Relaxed structures from a DFT study of SiHSiH adsorbed on Mo(321)

They can include metastable forms and reference structures, such as a clean host or a free molecule. Learned potentials proposed many of the starting structures, and made any amorphous part.

A slab (H2Mo66Si2), relaxed in rev-vdW-DF2 with the first 30 atoms held:
70
Lattice="9.9571 0 0 -1.9914 11.1768 0 0 0 22.5" pbc="T T F"
Mo 0 0 6
Mo 7.966 1.863 6
Mo 5.974 3.726 6
Mo 3.983 5.588 6
Mo 1.991 7.451 6
Mo 0 9.314 6
Mo 2.987 0.532 6.841
Mo 0.996 2.395 6.841
Mo 8.961 4.258 6.841
Mo 6.97 6.121 6.841
Mo 4.978 7.983 6.841
Mo 2.987 9.846 6.841
Mo 5.974 1.065 7.683
Mo 3.983 2.927 7.683
Mo 1.991 4.79 7.683
Mo 0 6.653 7.683
Mo 7.966 8.516 7.683
Mo 5.974 10.379 7.683
Mo 8.961 1.597 8.525
Mo 6.97 3.46 8.525
Mo 4.978 5.322 8.525
Mo 2.987 7.185 8.525
Mo 0.996 9.048 8.525
Mo -0.996 10.911 8.525
Mo 3.983 0.266 9.366
Mo 1.991 2.129 9.366
Mo 0 3.992 9.366
Mo 7.966 5.854 9.366
Mo 5.974 7.717 9.366
Mo 3.983 9.58 9.366
Mo 6.988 0.794 10.239
Mo 5.008 2.639 10.208
Mo 2.991 4.52 10.18
Mo 1.002 6.383 10.184
Mo -0.981 8.249 10.221
Mo 6.987 10.109 10.221
Mo 0.042 1.308 11.085
Mo 8.004 3.175 11.088
Mo 6.031 5.038 11.065
Mo 4.024 6.904 11.053
Mo 2.037 8.763 11.07
Mo 0.038 10.62 11.072
Mo 3.024 1.816 11.911
Mo 1.019 3.708 11.891
Mo -0.945 5.58 11.897
Mo 7.022 7.426 11.907
Mo 5.014 9.268 11.936
Mo 3.026 11.144 11.93
Mo 3.975 4.239 12.599
Mo 1.977 6.136 12.683
Mo 7.987 0.526 12.79
Mo 0.008 7.999 12.768
Mo 7.977 9.853 12.784
Mo 6.016 2.389 12.855
Mo 0.996 1.086 13.496
Mo 8.994 2.964 13.514
Mo 6.955 4.804 13.536
Mo 2.966 8.508 13.541
Mo 0.966 10.35 13.486
Mo 4.951 6.609 13.596
Mo 3.976 1.601 14.245
Mo 0.011 5.327 14.24
Mo 7.942 7.171 14.222
Mo 5.94 9.019 14.235
Mo 3.953 10.874 14.248
Mo 2.09 3.531 14.263
Si 4.797 4.157 15.019
Si 2.867 5.954 15.067
H 2.59 6.539 16.436
H 5.139 4.096 16.485

A slab (H2Mo66Si2), relaxed in rev-vdW-DF2 with the first 30 atoms held:
70
Lattice="9.9571 0 0 -1.9914 11.1768 0 0 0 22.5" pbc="T T F"
Mo 0 0 6
Mo 7.966 1.863 6
Mo 5.974 3.726 6
Mo 3.983 5.588 6
Mo 1.991 7.451 6
Mo 0 9.314 6
Mo 2.987 0.532 6.841
Mo 0.996 2.395 6.841
Mo 8.961 4.258 6.841
Mo 6.97 6.121 6.841
Mo 4.978 7.983 6.841
Mo 2.987 9.846 6.841
Mo 5.974 1.065 7.683
Mo 3.983 2.927 7.683
Mo 1.991 4.79 7.683
Mo 0 6.653 7.683
Mo 7.966 8.516 7.683
Mo 5.974 10.379 7.683
Mo 8.961 1.597 8.525
Mo 6.97 3.46 8.525
Mo 4.978 5.322 8.525
Mo 2.987 7.185 8.525
Mo 0.996 9.048 8.525
Mo -0.996 10.911 8.525
Mo 3.983 0.266 9.366
Mo 1.991 2.129 9.366
Mo 0 3.992 9.366
Mo 7.966 5.854 9.366
Mo 5.974 7.717 9.366
Mo 3.983 9.58 9.366
Mo 6.975 0.795 10.183
Mo 4.993 2.661 10.22
Mo 3.004 4.521 10.221
Mo 1.014 6.382 10.238
Mo -0.966 8.228 10.206
Mo 6.973 10.108 10.179
Mo 0.04 1.317 11.052
Mo 8.011 3.175 11.069
Mo 6.011 5.032 11.072
Mo 4.024 6.897 11.084
Mo 2.03 8.765 11.087
Mo 0.056 10.627 11.065
Mo 3.037 1.839 11.906
Mo 1.03 3.681 11.935
Mo -0.957 5.557 11.928
Mo 7.006 7.406 11.91
Mo 5.002 9.297 11.891
Mo 3.037 11.17 11.897
Mo 7.959 9.827 12.597
Mo 7.95 0.549 12.682
Mo 5.981 2.412 12.767
Mo 3.994 4.266 12.783
Mo 2.013 6.116 12.789
Mo 0.042 7.978 12.85
Mo 8.938 2.921 13.54
Mo 6.939 4.764 13.485
Mo 4.979 6.676 13.495
Mo 3.019 8.554 13.512
Mo 0.979 10.393 13.536
Mo 0.965 1.022 13.596
Mo 3.957 1.585 14.221
Mo 1.955 3.434 14.234
Mo -0.031 5.287 14.246
Mo 7.958 7.193 14.243
Mo 3.992 10.919 14.24
Mo 6.074 9.125 14.262
Si -1.193 9.766 15.021
Si 8.834 0.376 15.071
H 8.551 0.972 16.434
H -0.836 9.681 16.481

A slab (H2Mo66Si2), relaxed in rev-vdW-DF2 with the first 30 atoms held:
70
Lattice="9.9571 0 0 -1.9914 11.1768 0 0 0 22.5" pbc="T T F"
Mo 0 0 6
Mo 7.966 1.863 6
Mo 5.974 3.726 6
Mo 3.983 5.588 6
Mo 1.991 7.451 6
Mo 0 9.314 6
Mo 2.987 0.532 6.841
Mo 0.996 2.395 6.841
Mo 8.961 4.258 6.841
Mo 6.97 6.121 6.841
Mo 4.978 7.983 6.841
Mo 2.987 9.846 6.841
Mo 5.974 1.065 7.683
Mo 3.983 2.927 7.683
Mo 1.991 4.79 7.683
Mo 0 6.653 7.683
Mo 7.966 8.516 7.683
Mo 5.974 10.379 7.683
Mo 8.961 1.597 8.525
Mo 6.97 3.46 8.525
Mo 4.978 5.322 8.525
Mo 2.987 7.185 8.525
Mo 0.996 9.048 8.525
Mo -0.996 10.911 8.525
Mo 3.983 0.266 9.366
Mo 1.991 2.129 9.366
Mo 0 3.992 9.366
Mo 7.966 5.854 9.366
Mo 5.974 7.717 9.366
Mo 3.983 9.58 9.366
Mo 6.976 0.795 10.186
Mo 4.995 2.658 10.223
Mo 3.006 4.518 10.221
Mo 1.018 6.382 10.231
Mo -0.969 8.232 10.209
Mo 6.974 10.108 10.171
Mo 0.057 10.628 11.037
Mo 0.044 1.31 11.053
Mo 8.011 3.171 11.077
Mo 6.014 5.033 11.075
Mo 4.025 6.898 11.083
Mo 2.032 8.771 11.094
Mo 3.041 1.828 11.907
Mo 1.034 3.689 11.929
Mo -0.959 5.55 11.923
Mo 7.006 7.416 11.906
Mo 5.011 9.296 11.895
Mo 3.037 11.163 11.917
Mo 7.965 9.835 12.596
Mo 7.955 0.542 12.703
Mo 5.981 2.41 12.774
Mo 3.997 4.26 12.784
Mo 2.015 6.111 12.786
Mo 0.048 7.963 12.801
Mo 8.932 2.929 13.538
Mo 6.939 4.779 13.492
Mo 4.977 6.669 13.503
Mo 3.032 8.546 13.514
Mo 0.957 1.044 13.561
Mo 0.958 10.377 13.598
Mo 3.971 1.598 14.223
Mo 1.953 3.433 14.233
Mo -0.027 5.289 14.244
Mo 7.987 7.214 14.248
Mo 6.063 9.107 14.278
Mo 4.011 10.913 14.256
Si -1.193 9.665 14.965
Si 8.911 0.34 15.083
H 0.436 9.987 15.381
H 8.628 0.895 16.459
